Relaxed point defects in SeMg2F2 (I41/amd)

Each is one defect in a periodic cell, named by the atoms that it adds and removes. Nearby atoms may have rearranged, and its site needn't be the most stable one. Unless it was free, the lattice is the bulk crystal's, which may come from another functional.

One interstitial Se atom (F36Mg36Se19, charge -2), relaxed in r2SCAN:
91
Lattice="12.2262 0 0 0 12.2262 0 6.1131 6.1131 10.8088" pbc="T T T"
Se 0.027 4.016 0.007
Se 4.074 4.012 0.019
Se 8.118 4.063 0.007
Se 4.057 8.086 0.04
Se 0.029 12.076 0.009
Se 8.122 12.111 0.02
Se 0.134 8.07 0.235
Se 7.986 8.101 0.286
Mg 2.03 4.037 1.491
Mg 6.114 4.053 1.497
Mg 10.185 4.06 1.45
Mg 10.185 8.195 1.464
Mg 2.051 12.155 1.532
Mg 6.096 12.165 1.539
Mg 10.195 12.186 1.481
Mg 2.137 8.124 1.635
Mg 5.964 8.13 1.657
F 2.042 1.973 1.932
F 6.116 1.987 1.933
F 10.199 2 1.941
F 10.187 6.09 1.918
F 2.105 6.065 1.969
F 6.003 6.077 1.986
F 10.207 10.2 1.993
F 2.228 10.163 2.084
F 5.895 10.173 2.094
F 6.357 4.039 3.423
F 13.994 4.026 3.414
F 10.178 4.059 3.415
F 10.177 8.159 3.439
F 14.158 8.143 3.549
F 6.2 12.212 3.495
F 10.199 12.225 3.46
F 14.162 12.202 3.49
F 6.162 8.149 3.571
Mg 10.164 6.13 3.849
Mg 14.114 6.042 3.886
Mg 6.209 6.051 3.906
Mg 6.17 14.244 3.892
Mg 14.206 14.234 3.891
Mg 10.2 14.258 3.907
Mg 10.19 10.175 3.953
Mg 6.028 10.181 4.065
Mg 14.33 10.169 4.059
Se 4.047 6.168 5.006
Se 4.076 14.412 5.166
Se 8.206 6.161 5.401
Se 12.123 6.165 5.389
Se 8.189 14.282 5.431
Se 8.155 10.214 5.473
Se 12.218 10.215 5.486
Se 12.202 14.294 5.453
Se 4.063 10.198 5.663
Mg 8.175 4.131 6.885
Mg 12.188 4.155 6.898
Mg 4.076 4.438 6.875
Mg 12.248 8.145 6.945
Mg 8.123 8.154 6.946
Mg 4.075 7.782 7.029
Mg 8.138 12.269 6.96
Mg 12.255 12.274 6.973
Mg 4.078 12.554 6.993
F 6.269 4.36 7.346
F 10.177 4.196 7.377
F 14.071 4.479 7.397
F 6.13 8.038 7.402
F 14.242 8 7.41
F 10.184 8.162 7.397
F 10.186 12.272 7.409
F 6.14 12.396 7.424
F 14.246 12.374 7.436
F 16.395 6.041 7.971
Se 16.248 14.868 8.618
F 8.2 16.065 8.849
F 8.155 8.085 8.898
F 12.215 8.111 8.899
F 16.318 11.885 8.909
F 8.158 12.172 8.91
F 12.21 12.219 8.917
F 12.144 16.049 8.858
F 16.287 8.372 8.958
Mg 10.181 8.094 9.346
Mg 6.189 16.097 9.277
Mg 14.129 16.124 9.309
Mg 10.169 16.194 9.338
Mg 6.032 8.048 9.354
Mg 14.315 8.092 9.364
Mg 6.052 12.246 9.385
Mg 10.194 12.175 9.362
Mg 14.374 12.313 9.399
Se 10.191 18.261 10.8

One interstitial Se atom (F36Mg36Se19, charge -1, atomic moments summing to 0.6 μB), relaxed in r2SCAN:
91
Lattice="12.2262 0 0 0 12.2262 0 6.1131 6.1131 10.8088" pbc="T T T"
Se 4.07 4.023 0.032
Se 4.069 8.107 0.048
Se 0.017 12.098 0.019
Se 8.129 12.108 0.024
Se 4.075 12.153 0.002
Se 8.115 4.016 0.062
Se 12.252 4.001 0.058
Se 8.098 8.101 0.142
Se 12.271 8.09 0.127
Mg 2.042 4.045 1.514
Mg 6.098 4.049 1.516
Mg 10.185 4.043 1.488
Mg 10.189 8.159 1.528
Mg 2.05 12.184 1.543
Mg 6.095 12.188 1.546
Mg 10.19 12.176 1.503
Mg 2.074 8.149 1.573
Mg 6.061 8.153 1.576
F 2.036 6.09 1.943
F 6.1 6.094 1.946
F 2.059 1.99 1.985
F 6.089 1.994 1.985
F 10.194 1.988 1.969
F 10.187 6.093 1.952
F 2.139 10.183 2.048
F 6.006 10.186 2.049
F 10.196 10.172 2.009
F 10.181 4.048 3.448
F 14.102 4.047 3.452
F 6.25 4.051 3.454
F 10.184 8.146 3.476
F 6.228 8.158 3.497
F 14.113 8.156 3.492
F 2.019 12.221 3.514
F 6.11 12.224 3.516
F 10.183 12.21 3.477
Mg 6.223 6.091 3.873
Mg 10.177 6.106 3.89
Mg 14.125 6.086 3.869
Mg 10.188 14.241 3.93
Mg 6.139 14.258 3.945
Mg 14.224 14.254 3.945
Mg 6.062 10.168 4.024
Mg 10.185 10.17 3.972
Mg 14.298 10.165 4.022
Se 4.06 6.254 4.977
Se 8.198 6.171 5.396
Se 12.152 6.173 5.396
Se 4.069 14.398 5.386
Se 8.15 10.205 5.476
Se 12.217 10.209 5.482
Se 8.167 14.275 5.452
Se 12.204 14.281 5.463
Se 4.065 10.131 5.579
Mg 4.079 4.586 6.839
Mg 8.178 4.148 6.865
Mg 12.188 4.157 6.871
Mg 4.068 7.83 7.039
Mg 8.123 8.152 6.957
Mg 12.242 8.151 6.957
Mg 8.137 12.247 6.965
Mg 4.071 12.305 6.986
Mg 12.237 12.25 6.969
F 6.244 4.431 7.349
F 10.181 4.186 7.361
F 14.115 4.464 7.364
F 6.12 8.042 7.412
F 14.244 8.025 7.415
F 10.183 8.166 7.408
F 6.117 12.269 7.424
F 10.184 12.273 7.424
F 14.252 12.272 7.429
F 16.33 6.087 8.004
Se 16.277 14.807 8.435
F 8.203 16.099 8.828
F 12.156 16.092 8.832
F 8.149 8.094 8.908
F 12.217 8.109 8.91
F 16.3 11.85 8.932
F 8.146 12.169 8.917
F 12.22 12.184 8.92
F 16.289 8.419 8.958
Mg 6.243 16.171 9.259
Mg 10.178 16.212 9.326
Mg 14.109 16.181 9.267
Mg 6.035 8.071 9.363
Mg 10.18 8.101 9.358
Mg 14.317 8.086 9.367
Mg 6.067 12.166 9.385
Mg 10.186 12.185 9.377
Mg 14.31 12.184 9.39

One interstitial Mg atom (F36Mg37Se18, charge +2), loosely relaxed in r2SCAN:
91
Lattice="12.2262 0 0 0 12.2262 0 6.1131 6.1131 10.8088" pbc="T T T"
Se 4.072 4.075 0.001
Se 8.197 4.071 0.013
Se 12.168 4.07 0.021
Se 12.122 8.242 0
Mg 10.181 10.177 0
Se 8.245 12.119 0.001
Se 12.114 12.112 0.003
Mg 2.016 4.072 1.448
Mg 6.125 4.069 1.448
Mg 2.042 8.172 1.491
Mg 6.088 8.171 1.493
Mg 2.044 12.194 1.491
Mg 6.095 12.191 1.496
Mg 10.184 4.081 1.594
Mg 10.18 7.867 1.645
Mg 10.179 12.531 1.619
F 1.986 1.997 1.904
F 6.159 1.994 1.905
F 1.986 6.144 1.903
F 6.159 6.142 1.905
F 10.183 10.146 1.939
F 1.986 10.183 1.939
F 6.156 10.181 1.946
F 10.185 2.138 2.085
F 10.183 6.021 2.087
F 2.034 4.07 3.394
F 6.103 4.069 3.394
F 2.04 8.153 3.431
F 6.094 8.151 3.433
F 2.046 12.213 3.43
F 6.093 12.212 3.435
F 10.176 8.131 3.518
F 10.176 12.223 3.483
F 10.179 4.076 3.591
Mg 6.09 6.11 3.874
Mg 14.28 6.112 3.872
Mg 6.103 10.181 3.931
Mg 14.262 10.184 3.926
Mg 6.089 14.255 3.872
Mg 14.275 14.256 3.873
Mg 10.179 10.184 3.974
Mg 10.173 6.062 4.086
Mg 10.182 14.315 4.08
Se 4.069 6.103 5.38
Se 8.091 6.151 5.413
Se 12.272 6.158 5.405
Se 4.076 10.188 5.406
Se 8.13 10.189 5.433
Se 12.217 10.177 5.424
Se 8.088 14.202 5.411
Se 12.267 14.205 5.397
Se 4.079 14.253 5.378
Mg 8.198 4.068 6.729
Mg 12.173 4.06 6.72
Mg 4.072 4.075 6.83
Mg 4.072 8.144 6.877
Mg 8.142 8.161 6.932
Mg 12.224 8.166 6.931
Mg 4.07 12.214 6.874
Mg 8.143 12.197 6.933
Mg 12.224 12.198 6.931
F 10.188 16.291 7.214
F 6.11 16.291 7.325
F 14.251 16.292 7.287
F 6.101 8.163 7.374
F 10.183 8.151 7.411
F 14.267 8.158 7.371
F 6.102 12.207 7.372
F 10.183 12.216 7.413
F 14.266 12.208 7.369
F 8.248 16.292 8.722
F 12.137 16.29 8.717
F 8.109 8.093 8.9
F 12.257 8.093 8.899
F 16.296 8.092 8.863
F 8.109 12.266 8.9
F 12.256 12.264 8.899
F 16.296 12.263 8.86
F 16.263 16.294 8.869
Mg 6.415 16.29 9.191
Mg 10.194 16.291 9.21
Mg 13.983 16.289 9.159
Mg 6.081 8.154 9.313
Mg 14.285 8.152 9.31
Mg 6.079 12.209 9.312
Mg 14.286 12.2 9.309
Mg 10.185 8.129 9.357
Mg 10.184 12.236 9.359
Se 10.18 14.304 10.788
Se 14.359 14.35 10.807
Se 10.178 18.275 10.787

One interstitial Mg atom (F36Mg37Se18, charge +1, atomic moments summing to 0.2 μB), loosely relaxed in r2SCAN:
91
Lattice="12.2262 0 0 0 12.2262 0 6.1131 6.1131 10.8088" pbc="T T T"
Se 4.071 4.072 0.001
Se 8.196 4.071 0.01
Se 12.166 4.067 0.014
Mg 10.178 10.175 0
Se 8.253 12.108 0.005
Se 12.108 12.104 0.002
Mg 6.127 4.068 1.449
Mg 2.013 4.071 1.451
Mg 2.034 8.171 1.496
Mg 6.101 8.171 1.496
Mg 2.039 12.193 1.498
Mg 6.101 12.19 1.499
Mg 10.185 4.082 1.595
Mg 10.181 12.524 1.647
Mg 10.182 7.874 1.672
F 1.998 1.999 1.896
F 6.152 1.997 1.898
F 1.996 6.139 1.894
F 6.15 6.137 1.894
F 10.185 10.146 1.944
F 1.996 10.183 1.939
F 6.149 10.181 1.944
F 10.183 2.141 2.083
F 10.184 6.018 2.085
F 2.032 4.069 3.398
F 6.103 4.068 3.397
F 2.044 8.154 3.438
F 6.09 8.152 3.438
F 2.048 12.212 3.438
F 6.089 12.212 3.44
F 10.173 8.13 3.549
F 10.174 12.227 3.515
F 10.176 4.076 3.597
Mg 6.089 6.112 3.859
Mg 14.27 6.114 3.861
Mg 6.104 10.181 3.926
Mg 14.262 10.182 3.923
Mg 6.091 14.253 3.863
Mg 14.281 14.254 3.862
Mg 10.177 10.184 3.973
Mg 10.185 6.065 4.078
Mg 10.172 14.314 4.072
Se 4.071 6.108 5.367
Se 8.089 6.155 5.411
Se 12.271 6.157 5.405
Se 4.067 10.181 5.406
Se 8.135 10.182 5.441
Se 12.224 10.184 5.438
Se 8.096 14.208 5.411
Se 12.271 14.202 5.399
Se 4.071 14.255 5.369
Mg 8.198 4.061 6.737
Mg 12.177 4.074 6.73
Mg 4.072 4.069 6.833
Mg 4.07 8.146 6.88
Mg 8.141 8.165 6.943
Mg 12.226 8.158 6.941
Mg 4.069 12.216 6.878
Mg 8.141 12.199 6.942
Mg 12.226 12.197 6.946
F 10.189 16.29 7.208
F 6.113 16.289 7.293
F 14.248 16.291 7.256
F 10.182 8.148 7.407
F 6.099 8.165 7.365
F 14.268 8.162 7.364
F 6.1 12.205 7.366
F 10.182 12.218 7.41
F 14.266 12.205 7.364
F 8.252 16.288 8.724
F 12.133 16.29 8.721
F 8.111 8.102 8.908
F 12.253 8.102 8.907
F 16.296 8.101 8.863
F 8.111 12.261 8.907
F 12.252 12.257 8.91
F 16.296 12.256 8.861
F 16.263 16.295 8.864
Mg 13.989 16.291 9.133
Mg 6.409 16.291 9.162
Mg 10.195 16.294 9.209
Mg 6.08 8.149 9.306
Mg 14.284 8.142 9.305
Mg 6.078 12.215 9.307
Mg 14.286 12.212 9.307
Mg 10.184 8.125 9.355
Mg 10.183 12.237 9.358
Se 10.188 14.303 10.789
Se 14.359 14.356 10.807
Se 18.228 14.367 10.804
Se 10.181 18.276 10.793

F in place of one Se atom (F37Mg36Se17, charge +1), loosely relaxed in r2SCAN:
90
Lattice="12.2262 0 0 0 12.2262 0 6.1131 6.1131 10.8088" pbc="T T T"
Se 4.004 12.219 0.138
Se 8.229 12.225 0.127
Mg 1.976 4.086 1.418
Mg 10.257 4.086 1.416
Mg 1.975 8.138 1.419
Mg 10.258 8.14 1.417
Mg 10.381 12.224 1.425
Mg 6.116 4.07 1.497
Mg 6.118 8.157 1.496
Mg 1.877 12.225 1.45
Mg 6.116 12.228 1.579
F 1.732 1.969 1.878
F 10.511 1.971 1.87
F 1.916 6.111 1.915
F 6.118 6.114 1.943
F 10.32 6.111 1.913
F 1.737 10.255 1.878
F 10.504 10.251 1.872
F 6.12 2.031 1.992
F 6.117 10.198 1.992
F 2.042 4.042 3.359
F 10.181 4.039 3.356
F 2.043 8.181 3.36
F 10.18 8.182 3.358
F 2.003 12.225 3.403
F 10.235 12.224 3.384
F 6.114 4.087 3.452
F 6.114 8.141 3.451
F 6.113 12.228 3.52
Mg 6.113 6.113 3.913
Mg 10.194 6.113 3.879
Mg 14.259 6.112 3.883
Mg 10.227 10.19 3.869
Mg 14.233 10.186 3.876
Mg 10.224 14.26 3.867
Mg 14.233 14.265 3.877
Mg 6.117 10.171 3.962
Mg 6.114 14.285 3.962
Se 4.057 6.112 5.402
Se 8.171 6.111 5.394
Se 12.225 6.11 5.404
Se 4.045 10.163 5.402
Se 8.187 10.16 5.402
Se 12.229 10.168 5.415
Se 4.043 14.297 5.407
Se 8.185 14.294 5.406
Se 12.226 14.284 5.408
Mg 4.058 12.228 6.843
Mg 8.174 12.224 6.84
Mg 4.08 4.112 6.934
Mg 8.149 4.115 6.937
Mg 12.227 4.081 6.923
Mg 4.075 8.12 6.92
Mg 8.153 8.115 6.917
Mg 12.226 8.146 6.918
Mg 12.229 12.226 6.889
F 6.116 12.232 7.284
F 6.115 8.119 7.398
F 10.155 8.16 7.44
F 14.298 8.156 7.439
F 10.203 12.227 7.356
F 14.255 12.228 7.353
F 10.156 16.3 7.447
F 14.298 16.3 7.445
F 6.114 16.352 7.424
F 8.146 12.229 8.811
F 16.312 12.228 8.812
F 8.082 7.839 8.918
F 16.372 7.841 8.917
F 12.227 8.022 8.884
F 12.228 12.227 8.859
F 12.227 16.426 8.89
F 8.086 16.614 8.936
F 16.364 16.611 8.932
Mg 6.116 12.233 9.224
Mg 6.113 7.991 9.35
Mg 10.185 12.226 9.31
Mg 14.272 12.227 9.307
Mg 10.2 8.086 9.38
Mg 14.253 8.088 9.38
Mg 10.2 16.369 9.387
Mg 14.254 16.365 9.386
Mg 6.111 16.484 9.383
Se 6.119 10.121 10.666
Se 6.117 14.345 10.655
Se 10.168 10.172 10.806
Se 14.286 10.176 10.802
Se 10.173 14.282 10.804
Se 14.284 14.282 10.796
F 18.325 18.311 10.806

F in place of one Mg atom (F37Mg35Se18, charge -1), loosely relaxed in r2SCAN:
90
Lattice="12.2262 0 0 0 12.2262 0 6.1131 6.1131 10.8088" pbc="T T T"
Se 8.166 0.006 -0.001
Se 12.227 0.013 0.005
Se 12.229 4.075 0.043
Se 4.042 4.12 0.052
Se 8.187 4.117 0.052
Se 12.229 8.21 0.054
Mg 2.086 8.137 1.44
Mg 6.116 8.146 1.423
Mg 10.148 8.136 1.44
Mg 2.027 4.06 1.535
Mg 6.114 4.086 1.472
Mg 10.203 4.059 1.534
Mg 2.039 12.248 1.505
Mg 6.114 12.241 1.467
Mg 10.193 12.247 1.505
F 6.117 2.041 1.95
F 6.116 6.122 1.938
F 2.114 10.194 1.899
F 6.117 10.198 1.917
F 10.119 10.193 1.899
F 2.039 2.027 2.023
F 10.198 2.027 2.023
F 2.036 6.118 1.951
F 10.2 6.117 1.951
F 6.109 4.095 3.438
F 2.178 8.153 3.401
F 6.106 8.152 3.394
F 10.047 8.153 3.4
F 6.109 12.22 3.419
F 2.067 4.116 3.481
F 10.155 4.116 3.48
F 2.022 12.169 3.459
F 10.198 12.168 3.459
Mg 2.194 10.179 3.832
Mg 10.03 10.178 3.832
Mg 6.107 6.132 3.891
Mg 10.147 6.126 3.9
Mg 14.299 6.126 3.901
Mg 6.11 10.174 3.872
Mg 6.112 14.275 3.909
Mg 10.24 14.259 3.997
Mg 14.217 14.258 3.996
Se 12.225 9.838 5.127
Se 4.093 6.137 5.422
Se 8.127 6.137 5.421
Se 12.222 6.285 5.358
Se 4.126 10.183 5.41
Se 8.098 10.182 5.407
Se 4.086 14.235 5.414
Se 8.143 14.234 5.41
Se 12.222 14.316 5.461
F 12.228 11.539 5.667
Mg 12.226 4.13 6.833
Mg 4.075 4.064 6.873
Mg 8.149 4.064 6.871
Mg 4.079 8.169 6.917
Mg 8.148 8.169 6.917
Mg 4.126 12.21 6.979
Mg 8.102 12.209 6.977
Mg 12.226 8.138 7.06
F 10.174 4.167 7.33
F 14.278 4.168 7.333
F 6.114 8.155 7.396
F 10.216 8.19 7.432
F 14.238 8.19 7.432
F 9.939 11.982 7.397
F 14.515 11.986 7.399
F 6.114 12.189 7.375
F 6.112 16.3 7.351
F 8.145 16.324 8.831
F 16.305 16.323 8.834
F 12.225 16.387 8.804
F 8.145 8.182 8.873
F 16.308 8.182 8.874
F 12.226 8.179 8.976
F 8.037 12.3 8.951
F 16.418 12.3 8.953
F 12.226 12.156 9.077
Mg 10.341 12.198 9.213
Mg 14.112 12.197 9.215
Mg 6.113 16.308 9.311
Mg 10.198 16.321 9.285
Mg 14.253 16.321 9.287
Mg 6.114 8.178 9.354
Mg 10.156 8.205 9.4
Mg 14.296 8.203 9.399
Mg 6.115 12.27 9.385
Se 10.203 14.259 10.737
Se 14.255 14.258 10.738
Se 10.177 6.122 10.805

F in place of one Mg atom (F37Mg35Se18, charge -3), relaxed in r2SCAN:
90
Lattice="12.2262 0 0 0 12.2262 0 6.1131 6.1131 10.8088" pbc="T T T"
Se 4.051 4.171 0.045
Se 8.181 4.171 0.043
Se 4.016 8.01 0.022
Se 8.21 8.01 0.025
Se 12.225 3.838 0.24
Mg 1.949 8.068 1.429
Mg 6.112 8.145 1.41
Mg 10.278 8.067 1.43
Mg 2.041 12.229 1.414
Mg 10.187 12.228 1.417
Mg 6.113 12.27 1.368
Mg 6.115 4.157 1.51
Mg 2.083 4.113 1.62
Mg 10.145 4.112 1.622
F 1.92 10.139 1.824
F 10.313 10.137 1.825
F 6.112 10.216 1.789
F 6.117 2.102 1.878
F 2.119 2.072 1.974
F 10.116 2.07 1.976
F 6.114 6.135 2.02
F 1.978 6.097 2.063
F 10.257 6.095 2.064
F 2.04 12.224 3.327
F 10.176 12.222 3.329
F 6.109 12.277 3.306
F 1.923 8.168 3.39
F 6.108 8.209 3.366
F 10.291 8.167 3.392
F 6.113 4.127 3.472
F 2.076 4.128 3.563
F 10.143 4.127 3.564
Mg 6.11 10.22 3.718
Mg 10.319 10.175 3.79
Mg 14.129 10.177 3.789
Mg 6.113 14.308 3.843
Mg 14.208 14.227 3.949
Mg 6.111 6.233 4.009
Mg 10.245 14.225 3.951
Mg 10.246 6.191 4.069
Mg 14.202 6.192 4.068
Se 4.047 10.265 5.073
Se 8.172 10.264 5.072
Se 12.225 10.569 5.263
Se 4.098 14.304 5.337
Se 8.13 14.303 5.338
Se 12.224 14.269 5.418
Se 4.066 6.389 5.561
Se 8.157 6.388 5.565
Se 12.224 6.442 5.667
Mg 7.963 12.148 6.745
Mg 4.266 12.15 6.746
Mg 12.226 4.14 6.801
Mg 4.064 4.16 6.832
Mg 8.16 4.16 6.832
Mg 4.129 8.769 7.127
Mg 8.098 8.768 7.127
Mg 12.228 9.077 7.23
F 6.111 16.335 7.303
F 10.164 16.348 7.322
F 14.288 16.35 7.323
F 6.115 12.583 7.424
F 6.113 8.415 7.472
F 10.142 8.827 7.564
F 14.312 8.827 7.564
F 9.424 12.493 7.853
F 15.036 12.501 7.86
F 4.649 10.62 8.085
F 7.577 10.62 8.084
F 12.23 10.788 8.443
F 12.227 13.255 8.756
F 8.137 16.135 8.797
F 16.312 16.134 8.799
F 12.226 16.226 8.8
F 8.151 8.024 8.958
F 16.301 8.023 8.957
F 12.227 8.103 8.953
Mg 6.114 11.495 9.089
Mg 10.763 12.114 9.076
Mg 13.693 12.116 9.077
Mg 6.112 16.039 9.243
Mg 10.214 16.115 9.263
Mg 14.237 16.114 9.265
Mg 6.112 8.018 9.384
Mg 10.188 8.191 9.403
Mg 14.265 8.188 9.404
Se 6.113 13.845 10.567
Se 6.113 18.14 10.742
Se 10.175 18.258 10.719
Se 14.278 18.256 10.723

F in place of one Mg atom (F37Mg35Se18, charge -2, atomic moments summing to 0.6 μB), relaxed in r2SCAN:
90
Lattice="12.2262 0 0 0 12.2262 0 6.1131 6.1131 10.8088" pbc="T T T"
Se 4.052 4.2 0.046
Se 8.174 4.201 0.042
Se 4.011 8.032 0.06
Se 8.218 8.031 0.065
Se 12.224 3.845 0.249
Mg 1.932 8.058 1.447
Mg 6.114 8.148 1.443
Mg 10.3 8.058 1.45
Mg 2.054 12.223 1.355
Mg 10.175 12.223 1.356
Mg 6.112 12.264 1.365
Mg 6.114 4.164 1.515
Mg 2.086 4.115 1.608
Mg 10.138 4.116 1.609
F 1.922 10.132 1.806
F 10.312 10.131 1.808
F 6.116 10.217 1.8
F 2.154 2.052 1.921
F 6.116 2.102 1.874
F 10.079 2.051 1.922
F 6.115 6.144 2.035
F 2.007 6.094 2.108
F 10.223 6.094 2.111
F 2.06 12.212 3.281
F 10.159 12.211 3.282
F 6.108 12.276 3.306
F 6.111 8.215 3.396
F 10.405 8.203 3.423
F 14.036 8.202 3.419
F 6.113 4.125 3.478
F 10.213 4.046 3.561
F 14.233 4.046 3.559
Mg 6.111 10.227 3.726
Mg 10.279 10.212 3.753
Mg 14.169 10.212 3.752
Mg 6.113 14.304 3.833
Mg 10.169 14.196 3.874
Mg 14.282 14.196 3.874
Mg 6.112 6.228 4.02
Mg 10.249 6.181 4.089
Mg 14.199 6.18 4.086
Se 4.041 10.266 5.08
Se 8.181 10.268 5.081
Se 12.226 10.709 5.263
Se 12.224 14.025 5.335
Se 4.102 14.285 5.33
Se 8.125 14.286 5.331
Se 4.052 6.378 5.569
Se 8.171 6.378 5.574
Se 12.223 6.277 5.677
Mg 4.067 4.135 6.822
Mg 8.159 4.136 6.822
Mg 4.259 12.152 6.768
Mg 7.968 12.15 6.766
Mg 12.227 3.983 6.867
Mg 4.127 8.786 7.132
Mg 8.099 8.785 7.133
F 10.203 16.214 7.304
F 14.251 16.214 7.307
F 6.112 16.299 7.295
Mg 12.226 9.255 7.361
F 6.114 12.585 7.426
F 6.113 8.437 7.473
F 10.183 8.878 7.564
F 14.269 8.879 7.564
F 9.461 12.498 7.835
F 14.996 12.503 7.841
F 4.644 10.635 8.095
F 7.585 10.636 8.094
F 12.227 10.891 8.466
F 12.226 13.326 8.724
F 8.151 16.15 8.783
F 16.301 16.147 8.784
F 12.226 16.192 8.833
F 8.166 8.045 8.949
F 16.284 8.043 8.947
F 12.225 8.172 8.986
Mg 6.115 11.499 9.097
Mg 10.751 12.207 9.137
Mg 13.702 12.208 9.138
Mg 6.113 16.038 9.238
Mg 10.201 16.111 9.272
Mg 14.251 16.11 9.274
Mg 6.111 8.031 9.382
Mg 10.181 8.216 9.412
Mg 14.27 8.212 9.41
Se 6.116 13.841 10.572
Se 6.114 18.143 10.715
Se 10.197 18.265 10.688
Se 14.257 18.264 10.692

Se in place of one F atom (F35Mg36Se19, charge -1), loosely relaxed in r2SCAN:
90
Lattice="12.2262 0 0 0 12.2262 0 6.1131 6.1131 10.8088" pbc="T T T"
Se 4.047 0.049 0.002
Se 8.176 0.049 0.007
Se 12.211 8.199 0.004
Se 3.922 8.229 0.241
Se 8.304 8.253 0.258
Mg 2.042 4.104 1.449
Mg 6.114 4.099 1.443
Mg 10.176 4.102 1.463
Mg 6.106 8.105 1.455
Mg 2.015 12.206 1.478
Mg 6.109 12.223 1.454
Mg 10.208 12.208 1.488
Mg 1.895 8.145 1.608
Mg 10.326 8.156 1.635
F 2.061 2.05 1.872
F 10.162 2.05 1.889
F 6.122 2.061 1.917
F 6.122 6.089 1.948
F 6.1 10.203 1.909
F 1.864 6.105 2.015
F 10.35 6.108 2.028
F 1.846 10.191 2.011
F 10.39 10.198 2.036
F 2.209 4.063 3.399
F 6.099 4.061 3.42
F 10.029 4.056 3.415
F 6.095 8.116 3.419
F 2.167 12.226 3.425
F 6.099 12.234 3.412
F 10.047 12.233 3.432
F 14.216 8.115 3.544
F 10.231 8.121 3.568
Mg 6.098 10.152 3.84
Mg 10.079 14.266 3.838
Mg 14.381 14.278 3.813
Mg 6.108 6.096 3.909
Mg 14.262 10.185 3.937
Mg 6.115 14.263 3.884
Mg 10.223 6.059 3.988
Mg 14.225 6.056 3.975
Mg 10.177 10.214 3.963
Se 12.242 14.249 5.023
Se 8.092 10.089 5.342
Se 4.076 6.023 5.429
Se 8.139 6.023 5.43
Se 4.102 10.088 5.354
Se 12.227 10.088 5.407
Se 4.102 14.197 5.416
Se 8.118 14.187 5.426
Se 12.227 5.877 5.53
Mg 12.496 12.261 6.596
Mg 4.14 12.113 6.849
Mg 4.052 3.986 6.945
Mg 8.168 3.982 6.944
Mg 12.225 8.011 6.901
Mg 4.065 8.076 6.883
Mg 8.156 8.087 6.877
Mg 8.098 12.099 6.875
Mg 12.223 15.882 7.047
F 6.107 8.072 7.343
F 14.442 11.931 7.312
F 6.105 12.037 7.347
F 10.186 8.079 7.355
F 14.264 8.07 7.359
F 9.945 11.824 7.392
F 10.176 16.097 7.433
F 14.274 16.082 7.435
F 6.109 16.199 7.384
Se 12.209 13.58 8.626
F 8.143 8.206 8.831
F 16.301 8.21 8.836
F 8.038 12.487 8.841
F 16.365 12.456 8.812
F 12.225 8.17 8.859
F 8.139 16.342 8.889
F 16.306 16.35 8.889
F 12.224 16.601 8.92
Mg 6.111 8.196 9.292
Mg 10.185 8.213 9.313
Mg 14.262 8.209 9.318
Mg 6.098 12.315 9.309
Mg 10.011 12.423 9.261
Mg 14.42 12.47 9.293
Mg 6.11 16.339 9.333
Mg 10.232 16.273 9.39
Mg 14.212 16.279 9.391
Se 10.186 10.311 10.743
Se 14.267 10.323 10.727
Se 6.108 6.171 10.786
Se 6.104 10.241 10.762

Se in place of one Mg atom (F36Mg35Se19, charge +2), loosely relaxed in r2SCAN:
90
Lattice="12.2262 0 0 0 12.2262 0 6.1131 6.1131 10.8088" pbc="T T T"
Se 4.064 4.074 0.057
Se 8.169 4.071 0.058
Se 4.063 8.143 0.055
Se 8.165 8.141 0.05
Mg 2.032 12.225 1.371
Mg 10.198 12.225 1.373
Mg 2.011 4.099 1.474
Mg 6.116 4.087 1.51
Mg 10.221 4.1 1.475
Mg 2.008 8.125 1.472
Mg 6.117 8.138 1.508
Mg 10.217 8.124 1.473
Mg 6.116 12.226 1.501
F 2.045 2.018 1.865
F 10.192 2.018 1.865
F 2.047 10.206 1.864
F 10.189 10.205 1.866
F 6.119 2.032 1.969
F 2.007 6.112 2.01
F 6.118 6.113 1.981
F 10.229 6.112 2.011
F 6.118 10.193 1.97
F 2.047 12.225 3.387
F 10.164 12.225 3.388
F 1.959 3.995 3.46
F 10.262 3.995 3.46
F 6.111 4.067 3.479
F 1.957 8.231 3.458
F 6.111 8.159 3.477
F 10.259 8.23 3.46
F 6.108 12.227 3.475
Mg 2.225 10.221 3.76
Mg 9.99 10.221 3.76
Mg 2.227 14.229 3.76
Mg 9.993 14.229 3.759
Mg 6.113 6.114 3.924
Mg 10.184 6.113 3.937
Mg 14.268 6.113 3.936
Mg 6.109 10.181 3.911
Mg 6.111 14.272 3.911
Se 12.222 10.317 5.341
Se 12.222 14.139 5.337
Se 4.058 6.117 5.408
Se 8.167 6.115 5.409
Se 12.227 6.117 5.431
Se 4.06 10.199 5.424
Se 8.156 10.199 5.426
Se 4.063 14.257 5.422
Se 8.158 14.256 5.424
Se 12.226 12.23 6.622
Mg 4.077 4.088 6.899
Mg 8.149 4.087 6.9
Mg 4.076 8.145 6.902
Mg 8.147 8.143 6.901
Mg 4.144 12.229 6.932
Mg 8.084 12.229 6.935
Mg 12.226 4.155 7.038
Mg 12.226 8.077 7.042
F 6.112 8.172 7.338
F 6.113 16.295 7.336
F 10.246 8.209 7.371
F 14.207 8.208 7.373
F 6.113 12.232 7.38
F 10.116 12.231 7.368
F 14.334 12.229 7.365
F 10.246 16.252 7.37
F 14.208 16.253 7.369
F 8.162 8.159 8.839
F 16.289 8.159 8.841
F 8.162 16.281 8.839
F 16.289 16.281 8.838
F 12.226 8.168 8.946
F 8.158 12.219 8.877
F 16.292 12.218 8.874
F 12.227 16.268 8.942
F 12.227 12.211 9.116
Mg 6.112 8.166 9.294
Mg 6.112 16.282 9.293
Mg 10.162 8.179 9.364
Mg 14.29 8.176 9.365
Mg 6.113 12.223 9.355
Mg 10.238 12.22 9.386
Mg 14.217 12.217 9.385
Mg 10.163 16.265 9.363
Mg 14.29 16.263 9.361
Se 6.113 6.11 10.732
Se 10.215 6.108 10.787
Se 14.244 6.106 10.788
Se 6.115 10.18 10.798
Se 6.112 14.269 10.796
